Relaxed surfaces of Sc3AsS3 (I4132)

Miller indices refer to the conventional cell with roughly a = 10.6 Å. A slab's termination, or an adsorbate's site, needn't be the most stable one. Unless it was free, the lattice is the bulk crystal's, which may come from another functional.

A (100) slab (8 As, 24 S and 24 Sc atoms), relaxed in r2SCAN:
56
Lattice="10.6141 0 0 0 10.6141 0 0 0 23.0055" pbc="T T F"
S 4.146 6.635 7.273
S 6.468 9.286 7.273
As 3.998 1.338 7.386
As 6.616 3.97 7.386
S 9.292 1.431 7.538
S 1.322 3.876 7.538
S 9.128 6.539 7.548
S 1.486 9.382 7.548
Sc 6.65 1.192 7.628
Sc 1.333 1.266 7.629
Sc 9.281 4.041 7.629
Sc 3.964 4.115 7.628
Sc 6.606 6.754 7.713
Sc 4.008 9.167 7.713
Sc 9.277 6.723 10.026
Sc 1.337 9.199 10.026
S 6.635 1.381 10.104
S 3.979 3.926 10.104
Sc 9.233 1.246 10.159
As 1.335 1.332 10.22
Sc 4.045 1.321 10.193
Sc 6.569 3.986 10.193
As 9.279 3.975 10.22
Sc 1.381 4.061 10.159
S 6.685 6.57 10.224
S 3.929 9.351 10.224
S 1.252 6.623 10.266
S 9.363 9.298 10.266
S 9.363 1.316 12.739
S 1.252 3.991 12.739
S 3.929 1.263 12.781
S 6.685 4.044 12.781
Sc 1.381 6.553 12.847
Sc 6.569 6.628 12.813
As 9.279 6.639 12.785
As 1.335 9.282 12.785
Sc 4.045 9.293 12.813
Sc 9.233 9.368 12.847
S 3.979 6.688 12.901
S 6.635 9.233 12.901
Sc 1.337 1.415 12.979
Sc 9.277 3.892 12.979
Sc 4.008 1.447 15.293
Sc 6.606 3.86 15.293
Sc 3.964 6.499 15.378
Sc 9.281 6.573 15.376
Sc 1.333 9.348 15.376
Sc 6.65 9.423 15.378
S 1.486 1.232 15.458
S 9.128 4.075 15.458
S 1.322 6.738 15.468
S 9.292 9.183 15.468
As 6.616 6.645 15.619
As 3.998 9.277 15.619
S 6.468 1.328 15.733
S 4.146 3.979 15.733

A (310) slab (16 As, 48 S and 48 Sc atoms), relaxed in r2SCAN:
112
Lattice="10.6141 0 0 -5.307 16.7824 0 0 0 28.4987" pbc="T T F"
S -4.147 15.279 7.56
S 1.494 15.287 7.554
Sc 3.98 15.417 7.708
S 3.7 9.506 7.961
S 3.974 1.107 8.2
As 9.306 1.051 8.332
S -1.092 9.271 8.395
Sc 6.485 0.82 8.505
Sc 1.475 0.838 8.586
Sc 1.415 9.326 8.645
S 1.346 3.312 8.949
As 6.655 3.417 9.105
Sc 4.021 11.491 9.249
As 1.325 11.819 9.158
S 6.643 11.758 9.247
Sc -1.352 11.62 9.275
Sc 3.871 3.31 9.388
Sc 9.45 3.414 9.402
Sc -3.921 14.281 9.872
Sc 1.245 14.344 9.927
S -1.336 14.118 10.017
As 3.972 14.239 10.019
S 4.05 5.741 10.061
Sc 6.536 5.844 10.141
S -1.433 5.859 10.088
Sc -1.328 8.33 10.738
S 6.697 0.041 10.864
S 6.701 8.35 10.932
S -4.041 16.701 10.91
Sc 9.295 0.065 10.988
S 1.291 8.472 10.963
Sc 6.635 2.452 11.748
S 9.24 2.545 11.719
Sc 6.572 10.834 11.693
S 3.98 10.978 11.706
S 4.046 2.562 11.777
As -1.327 10.9 11.757
Sc 1.39 10.939 11.829
S 1.328 13.424 12.421
Sc 3.887 5.07 12.467
As -3.985 13.424 12.532
Sc -1.253 5.018 12.579
As 6.634 5.028 12.601
Sc 3.909 13.415 12.625
Sc -1.258 13.526 12.554
S 1.31 5.086 12.676
As -1.329 7.57 13.402
Sc 1.39 7.587 13.35
Sc 6.565 7.636 13.422
S 4.048 15.868 13.379
Sc -3.975 16.001 13.392
S 3.978 7.46 13.465
S -1.398 15.909 13.506
Sc 3.978 1.637 14.155
S 1.248 10.008 14.242
S 6.704 10.102 14.158
S 1.396 1.645 14.341
S 6.556 1.74 14.257
Sc -1.329 10.111 14.343
S -1.329 4.288 15.034
S -1.398 12.621 14.993
Sc 1.258 4.112 15.077
As 3.978 4.178 15.097
Sc 6.697 4.161 15.148
Sc 6.639 12.529 15.106
S 4.048 12.662 15.12
S 6.617 6.662 15.822
As 1.327 6.72 15.898
Sc 4.055 6.73 15.92
Sc -1.258 15.004 15.945
Sc 3.909 15.115 15.874
Sc -1.42 6.678 16.032
As -3.985 15.106 15.966
S 1.328 15.106 16.078
As 3.98 0.847 16.741
Sc 6.697 0.809 16.67
S -1.262 9.186 16.722
S 9.287 0.77 16.793
Sc 1.265 0.914 16.806
S 3.933 9.203 16.78
Sc 1.328 9.296 16.751
S 6.599 3.276 17.536
Sc 3.988 11.683 17.511
S 1.394 3.397 17.567
S 1.39 11.706 17.635
S 6.574 11.829 17.589
Sc 3.979 3.418 17.761
Sc 1.229 5.903 18.358
S 3.874 5.889 18.41
S -1.258 6.006 18.438
As 3.972 14.291 18.48
S -1.336 14.412 18.482
Sc -3.921 14.249 18.627
Sc 1.245 14.186 18.572
Sc 4.143 8.333 19.097
Sc -1.436 8.438 19.111
Sc 3.955 0.127 19.224
Sc 9.328 0.256 19.25
As 1.325 16.711 19.341
S -3.971 16.772 19.251
As 1.348 8.331 19.394
S 6.653 8.435 19.55
Sc 6.722 2.422 19.854
Sc 6.782 10.91 19.913
Sc 1.177 10.927 19.994
S 4.215 2.477 20.104
As 3.999 10.697 20.167
S -1.333 10.641 20.299
S 9.007 2.242 20.537
Sc 3.98 13.113 20.79
S 1.494 13.243 20.945
S -4.147 13.251 20.939

A (110) slab (8 As, 24 S and 24 Sc atoms), relaxed in r2SCAN:
56
Lattice="9.1921 0 0 -3.064 8.6664 0 0 0 30.0131" pbc="T T F"
S 4.874 1.042 7.268
S -0.659 5.572 7.58
Sc 0.823 7.598 7.796
Sc 4.102 2.026 9.306
As 2.243 0.033 9.383
S 5.386 4.33 9.435
Sc 0.596 4.371 9.399
Sc -2.217 6.41 9.396
S 2.246 6.427 9.445
S -0.714 2.257 9.482
Sc 0.662 1.085 11.236
Sc 6.93 3.139 11.217
As 2.33 3.233 11.159
Sc 3.866 5.454 11.182
S 5.471 7.496 11.196
S 5.335 1.098 11.284
As -0.768 5.434 11.333
Sc 0.847 7.622 11.359
S 2.293 0.023 13.027
S -0.75 2.257 13.111
As 5.376 4.339 13.135
S 2.316 6.392 13.068
Sc 3.823 2.098 13.159
Sc 0.81 4.303 13.238
Sc -2.335 6.63 13.198
S 2.398 3.274 14.948
S -0.831 5.399 14.935
Sc 6.981 3.209 15.005
Sc 3.763 5.485 15.008
S 5.352 1.186 15.065
S 5.367 7.516 15.078
Sc 6.851 0.031 16.775
Sc -2.163 6.509 16.815
Sc 3.768 2.137 16.854
S 8.319 2.148 16.945
As 5.362 4.348 16.878
S 2.378 6.545 16.902
S 2.322 0.003 16.986
Sc 0.776 1.173 18.654
S 2.321 3.229 18.729
As 5.379 7.587 18.68
Sc 6.917 3.296 18.831
Sc 3.713 5.413 18.796
S -0.884 5.49 18.817
Sc 0.802 7.485 18.777
As 5.335 1.108 18.854
S 2.366 6.579 20.531
S 8.375 2.093 20.568
S 5.351 4.354 20.578
Sc 6.783 6.546 20.617
Sc 3.923 8.518 20.614
As -0.716 8.625 20.63
Sc 3.607 2.377 20.707
Sc 0.761 1.142 22.217
S 5.473 7.736 22.433
S 2.422 2.776 22.745
